Relaxed surfaces of YScO2 (R-3m)

Miller indices refer to the conventional cell with roughly a = 3.6 Å, c = 18.4 Å. A slab's termination, or an adsorbate's site, needn't be the most stable one. Unless it was free, the lattice is the bulk crystal's, which may come from another functional.

A (01-12) slab with C added as an adsorbate (CO12Sc6Y6), relaxed in RPBE with the first 14 atoms held:
25
Lattice="-7.2123 0 0 -3.6062 -6.4991 0 0 0 22.5195" pbc="T T F"
O -7.212 -6.126 6.456
O -3.606 -6.126 6.456
Y -5.409 -0.817 7.122
Y -1.803 -0.817 7.122
Sc -7.212 -4.305 7.262
Sc -3.606 -4.305 7.262
O -7.212 -2.297 7.562
O -3.606 -2.297 7.562
O -5.409 -0.71 9.322
O -1.803 -0.71 9.322
Sc -9.015 -5.251 10.01
Sc -5.409 -5.251 10.01
Y -7.212 -2.001 10.01
Y -3.606 -2.001 10.01
O -9.015 -3.362 10.592
O -5.409 -3.313 10.699
O -7.465 -1.552 12.185
O -3.357 -1.553 12.186
Y -1.803 -3.175 12.831
Y -5.408 -2.832 13.052
Sc -10.616 -6.334 13.23
Sc -7.415 -6.333 13.231
O -7.153 -4.278 13.357
O -3.665 -4.279 13.355
C -5.409 -0.668 14.156

A (01-12) slab with C added as an adsorbate (CO12Sc6Y6), relaxed in RPBE with the first 14 atoms held:
25
Lattice="-7.2123 0 0 -3.6062 -6.4991 0 0 0 22.5195" pbc="T T F"
O -7.212 -6.126 6.456
O -3.606 -6.126 6.456
Y -5.409 -0.817 7.122
Y -1.803 -0.817 7.122
Sc -7.212 -4.305 7.262
Sc -3.606 -4.305 7.262
O -7.212 -2.297 7.562
O -3.606 -2.297 7.562
O -5.409 -0.71 9.322
O -1.803 -0.71 9.322
Sc -9.015 -5.251 10.01
Sc -5.409 -5.251 10.01
Y -7.212 -2.001 10.01
Y -3.606 -2.001 10.01
O -1.803 -3.245 10.536
O -5.408 -3.325 10.685
C -9.004 -5.801 12
O -7.307 -1.844 12.504
O -3.501 -1.845 12.51
Sc -7.246 -6.319 12.91
Sc -3.556 -6.319 12.901
Y -9.009 -3.521 12.851
Y -5.403 -3.236 12.955
O -7.054 -4.476 13.726
O -3.752 -4.479 13.721
